SnHg4Se5 (I-4)

This crystal was modelled from MgCd4Se5 (I-4; itself a constructed crystal) by replacing Mg by Sn, then replacing Cd by Hg.

Method
We optimised the atoms and lattice with plane-wave HSE06 in our DFT code, keeping the symmetry. For comparison we relaxed it with r2SCAN (our DFT code), r2SCAN+SOC (our DFT code) and the machine-learned potential MACE-MPA-0.

Computing times, on virtual CPUs of a shared AMD EPYC server
Method | k-points | One run
HSE06 (our DFT code) | 3×3×3 | 66 s on 2 CPUs
r2SCAN (our DFT code) | 5×5×5 | 2 min on 1 CPU
LMBJ (VASP) | 5×5×5 | not given
r2SCAN+SOC (our DFT code) | 5×5×5 | 2.5 min on 2 CPUs
B3LYP (VASP) | 3×3×3 | not given
MACE-MPA-0 | n/a | under 1 s on 1 CPU
One run is the wall time to compute the 10-atom cell from scratch, at fixed geometry with those k-points, plus any analysis of its bands, orbitals and charges, which differs between methods. Semilocal runs correct the energies, forces and stresses of HSE06 (our DFT code) for a coarse k-mesh, and a single run's time leaves them out.

The HSE06 k-mesh is coarse, which can put its gap about 0.05 eV off.

Structure
The crystal is tetragonal, I-4 (No. 82), with a = 9.917 Å, c = 6.321 Å. Its sites are Sn 2a (0, 0, 0); Se 2d (1/2, 0, 1/4), 8g (0.291, 0.394, 0.230); Hg 8g (0.194, 0.602, 0.000). Sn has 4 Se at 2.88 Å; Hg has 4 Se at 2.68 to 2.70 Å.

Properties
Property | HSE06 | r2SCAN | r2SCAN+SOC | MACE-MPA-0
Band gap (eV) | 1.12 | 0.74 | 0.74 | n/a
Formation energy (eV/atom) | −0.265 | −0.217 | −0.236 | −0.203
Volume per atom (Å³) | 31.08 | 31.06 | 30.76 | 32.77
Bulk modulus (GPa) | n/a | n/a | n/a | 32
Harmonic-mean electron mass (m_e) | n/a | 1.017 | 0.984 | n/a
Harmonic-mean hole mass (m_e) | n/a | 1.86 | 1.83 | n/a
Shear modulus (GPa) | n/a | n/a | n/a | 2
Debye temperature from elasticity (K) | n/a | n/a | n/a | 62
Highest TO phonon at Γ (cm⁻¹) | 167 | 165 | n/a | 141

In HSE06 the gap is indirect. Local-orbital LDA in the program CP2K disagrees on the harmonic-mean electron mass, giving 0.494 m_e. PBEsol in our DFT code disagrees on the harmonic-mean electron mass, giving 0.544 m_e.

Stability
At 0 K, HSE06 finds no imaginary vibration at the zone centre, though PBEsol in our DFT code finds a vibration that is very soft or unstable.